Relaxed structures from a DFT study of Y in place of Hf paired with a vacancy of O at the 180° domain wall on (010) in polar orthorhombic (Pca21) HfO2

They can include metastable forms and reference structures, such as a clean host or a free molecule. Learned potentials proposed many of the starting structures, and made any amorphous part.

The defect with the wall at one place (Hf55O111Y, charge +1), relaxed in r2SCAN+rVV10:
167
Lattice="5.0433 5.2312 0 -5.0433 5.2312 0 0.0001 0.0002 35.0619" pbc="T T T"
O -1.229 1.367 0.231
O -3.75 6.476 0.23
O 1.293 6.476 0.23
O -1.229 6.598 0.231
Hf 0.072 2.793 1.138
Hf -2.45 5.048 1.137
Hf 2.594 5.048 1.137
Hf 0.072 8.025 1.138
O -3.098 3.28 2.108
O 1.945 3.279 2.107
O -0.577 4.561 2.107
O -0.577 9.792 2.108
O -0.558 1.948 2.884
O -3.08 5.891 2.884
O 1.963 5.891 2.884
O -0.558 7.179 2.884
Hf 0.099 0.172 3.817
Hf 0.098 5.404 3.816
Hf -2.423 7.665 3.816
Hf 2.62 7.666 3.816
O -1.173 3.849 4.787
O -3.695 3.988 4.789
O 1.348 3.987 4.787
O -1.172 9.08 4.787
O -1.159 1.227 5.212
O -1.159 6.46 5.211
O -3.681 6.609 5.212
O 1.362 6.609 5.21
Hf 0.093 2.782 6.134
Hf -2.426 5.054 6.134
Hf 2.614 5.053 6.131
Hf 0.094 8.012 6.132
O -3.115 3.301 7.141
O 1.931 3.298 7.138
O -0.587 4.538 7.134
O -0.598 9.762 7.141
O -0.572 1.93 7.871
O -3.09 5.906 7.872
O 1.951 5.902 7.868
O -0.57 7.162 7.873
Hf 0.109 0.165 8.807
Hf 0.113 5.396 8.812
Hf -2.403 7.671 8.809
Hf 2.631 7.665 8.812
O -1.165 3.839 9.795
O -3.691 3.999 9.806
O 1.363 3.994 9.807
O -1.153 9.065 9.829
O -1.135 1.204 10.22
O -1.134 6.449 10.222
O -3.657 6.616 10.209
O 1.381 6.619 10.208
Hf 0.114 2.766 11.126
Hf 2.629 5.045 11.148
Hf -2.422 5.062 11.124
Hf 0.112 8.003 11.145
O -3.112 3.323 12.145
O -0.62 4.51 12.138
O 1.921 3.298 12.172
O -0.639 9.717 12.256
O 1.927 5.925 12.836
O -0.551 1.908 12.857
O -3.067 5.934 12.885
O -0.557 7.173 12.899
Hf -2.354 2.444 13.773
Hf 0.102 5.358 13.769
Hf -2.365 7.679 13.845
Hf -4.871 5.395 13.853
O -1.119 3.775 14.839
O -3.646 3.97 14.813
O 1.395 4.021 14.771
O 1.409 6.6 15.14
O -1.108 6.384 15.181
O 3.916 6.372 15.202
O -3.634 6.65 15.219
O -1.11 9.057 15.193
Hf 2.495 5.117 16.108
Hf 0.135 2.776 16.218
Hf -2.389 5.062 16.192
Hf 0.215 7.836 16.163
O 1.935 3.425 17.209
O -0.592 4.548 17.171
O -3.338 3.489 17.289
O -0.752 1.836 17.74
O -3.028 6.045 17.814
O 1.824 6.032 17.789
O -0.61 7.306 17.885
Y -4.866 5.394 18.938
Hf 0.079 5.417 18.916
Hf -2.434 7.71 18.93
Hf 2.603 7.687 18.946
O -1.123 3.857 19.804
O 1.363 4.044 19.839
O -3.601 3.949 19.948
O -1.173 9.059 19.874
O -1.165 6.466 20.239
O 1.338 6.603 20.235
O -1.212 1.326 20.308
O -3.661 6.642 20.292
Hf 0.1 2.801 21.255
Hf -2.395 5.056 21.277
Hf 2.634 5.072 21.25
Hf 0.113 8.026 21.259
O -3.077 3.285 22.23
O 1.966 3.298 22.186
O -0.552 4.573 22.178
O -0.545 9.814 22.173
O -0.561 1.959 22.974
O -3.097 5.906 22.963
O 1.941 5.911 22.954
O -0.586 7.175 22.951
Hf 0.079 0.184 23.936
Hf 0.078 5.419 23.94
Hf -2.451 7.676 23.931
Hf 2.602 7.67 23.951
O 1.295 3.869 24.842
O -1.224 3.993 24.842
O 3.817 3.987 24.834
O 1.296 9.097 24.852
O -1.193 1.247 25.306
O -1.197 6.488 25.296
O -3.718 6.602 25.298
O 1.322 6.597 25.299
Hf 0.028 2.801 26.235
Hf -2.495 5.056 26.233
Hf 2.55 5.051 26.235
Hf 0.025 8.032 26.235
O -1.851 3.28 27.173
O -4.373 4.573 27.178
O 0.672 4.572 27.176
O -1.85 8.511 27.174
O 0.667 1.951 27.955
O -1.853 5.902 27.955
O 3.187 5.9 27.957
O 0.667 7.182 27.954
Hf 0.011 0.179 28.915
Hf 0.012 5.41 28.914
Hf -2.509 7.672 28.914
Hf 2.534 7.673 28.912
O -1.246 3.991 29.85
O 1.275 3.859 29.851
O 3.797 3.99 29.85
O 1.275 9.09 29.851
O -1.246 1.375 30.285
O -3.767 6.475 30.285
O 1.276 6.475 30.284
O -1.246 6.606 30.285
Hf 0.011 2.794 31.226
Hf -2.511 5.055 31.225
Hf 2.532 5.055 31.225
Hf 0.011 8.024 31.226
O -1.858 3.282 32.179
O -4.379 4.566 32.179
O 0.664 4.566 32.179
O -1.858 8.513 32.179
O 0.669 1.953 32.96
O -1.852 5.893 32.96
O 3.191 5.893 32.96
O 0.669 7.184 32.96
Hf 0.024 0.181 33.905
Hf 0.024 5.412 33.905
Hf -2.498 7.665 33.904
Hf 2.546 7.665 33.904
O -1.2 3.864 34.834
O -3.722 3.98 34.834
O 1.321 3.98 34.834
O -1.2 9.095 34.834

The defect with the wall at one place (Hf55O111Y, charge +1), relaxed in r2SCAN+rVV10:
167
Lattice="5.0433 5.2312 0 -5.0433 5.2312 0 0.0001 0.0002 35.0619" pbc="T T T"
O -1.232 1.358 0.229
O -3.756 6.468 0.233
O 1.287 6.467 0.233
O -1.232 6.59 0.229
Hf 0.066 2.79 1.136
Hf -2.456 5.045 1.14
Hf 2.587 5.045 1.14
Hf 0.066 8.021 1.136
O -3.107 3.281 2.103
O 1.937 3.28 2.104
O -0.581 4.564 2.103
O -0.582 9.795 2.103
O -0.57 1.956 2.88
O -3.088 5.896 2.882
O 1.955 5.896 2.882
O -0.57 7.187 2.881
Hf 0.084 0.183 3.812
Hf 0.084 5.415 3.813
Hf -2.436 7.675 3.817
Hf 2.606 7.676 3.816
O -1.19 3.867 4.78
O -3.71 4.003 4.779
O 1.335 4.003 4.779
O -1.19 9.097 4.781
O -1.176 1.245 5.204
O 1.344 1.395 5.206
O -1.175 6.477 5.207
O 1.344 6.625 5.205
Hf 0.074 2.803 6.123
Hf -2.447 5.075 6.13
Hf 2.597 5.076 6.127
Hf 0.077 8.034 6.127
O -3.13 3.323 7.125
O 1.903 3.331 7.132
O -0.61 4.562 7.13
O -0.611 9.792 7.128
O -0.595 1.962 7.856
O -3.113 5.933 7.862
O 1.928 5.935 7.863
O -0.592 7.192 7.863
Hf 0.083 0.2 8.801
Hf 0.093 5.429 8.799
Hf -2.437 7.704 8.801
Hf 2.61 7.7 8.804
O -1.184 3.874 9.798
O -3.713 4.029 9.787
O 1.343 4.044 9.816
O -1.2 9.105 9.792
O -1.169 1.249 10.187
O 1.356 1.438 10.201
O -1.161 6.486 10.199
O 1.361 6.66 10.215
Hf 0.076 2.827 11.132
Hf -2.434 5.107 11.113
Hf 2.599 5.113 11.14
Hf 0.066 8.045 11.114
O -0.642 9.78 12.126
O -3.199 3.385 12.153
O 1.84 3.401 12.233
O -0.637 4.572 12.18
O -0.652 1.948 12.795
O -3.092 5.981 12.815
O 1.917 5.942 12.905
O -0.58 7.176 12.874
Hf 0.147 0.206 13.741
Hf 0.123 5.428 13.848
Hf -2.369 7.747 13.813
Hf 2.595 7.764 13.771
O -1.175 3.853 14.803
O -1.136 9.157 14.801
O -3.676 4.139 14.889
O -1.135 1.254 15.08
O 1.342 1.538 15.071
O 1.351 4.121 15.179
O -1.156 6.474 15.226
O 1.362 6.815 15.206
Hf -0.026 2.714 16.116
Hf -2.435 5.156 16.215
Hf 2.664 5.337 16.186
Hf 0.002 8.063 16.214
O -0.726 4.392 17.22
O -3.491 3.674 17.393
O 3.691 4.064 17.358
O -3.328 6.538 17.545
O -1.031 1.718 17.57
O 1.699 5.931 17.835
O -0.654 6.995 17.876
Y -4.95 5.285 18.789
Hf 0.023 5.327 18.929
Hf 2.499 7.596 18.944
Hf -2.313 7.653 18.994
O 1.286 3.78 19.667
O -1.261 3.917 19.824
O 1.315 8.96 19.974
O -1.221 9.143 19.98
O -3.666 6.523 20.241
O 3.792 6.51 20.219
O -1.211 6.438 20.276
O 1.283 6.481 20.272
Hf 0.035 2.7 21.193
Hf -2.509 4.971 21.266
Hf 2.557 5.016 21.252
Hf 0.028 7.967 21.301
O 0.688 4.493 22.113
O -1.795 3.225 22.203
O -1.846 8.464 22.225
O 0.704 9.725 22.235
O 0.696 1.872 22.918
O -1.809 5.855 22.94
O 3.229 5.857 22.928
O 0.72 7.089 22.96
Hf 0.023 0.124 23.943
Hf 0.028 5.332 23.907
Hf -2.503 7.611 23.933
Hf 2.555 7.625 23.933
O 1.274 3.795 24.844
O -1.242 3.948 24.864
O 3.799 3.948 24.864
O 1.283 9.023 24.867
O -1.234 1.334 25.278
O -3.757 6.415 25.283
O 1.289 6.403 25.279
O -1.225 6.55 25.273
Hf 0.02 2.746 26.246
Hf -2.499 5.008 26.248
Hf 2.541 5.009 26.247
Hf 0.02 7.965 26.239
O -1.822 3.249 27.204
O 0.696 4.505 27.201
O -1.829 8.474 27.198
O 0.694 9.736 27.203
O 0.7 1.889 27.941
O -1.822 5.872 27.943
O 3.221 5.873 27.939
O 0.702 7.12 27.94
Hf 0.021 0.134 28.917
Hf 0.02 5.366 28.92
Hf -2.503 7.636 28.922
Hf 2.54 7.635 28.923
O 1.278 3.818 29.859
O -1.245 3.961 29.859
O 3.798 3.961 29.857
O 1.278 9.048 29.86
O -1.242 1.343 30.285
O -3.765 6.438 30.286
O 1.278 6.438 30.286
O -1.241 6.574 30.286
Hf 0.01 2.764 31.23
Hf -2.51 5.026 31.234
Hf 2.534 5.026 31.234
Hf 0.01 7.995 31.23
O -1.857 3.256 32.184
O 0.661 4.542 32.182
O -1.856 8.487 32.183
O 0.661 9.773 32.182
O 0.67 1.932 32.961
O -1.855 5.874 32.962
O 3.188 5.874 32.962
O 0.67 7.163 32.961
Hf 0.021 0.165 33.906
Hf 0.021 5.396 33.906
Hf -2.501 7.65 33.91
Hf 2.542 7.65 33.91
O -1.206 3.854 34.835
O -3.725 3.97 34.831
O 1.318 3.97 34.831
O -1.206 9.085 34.835
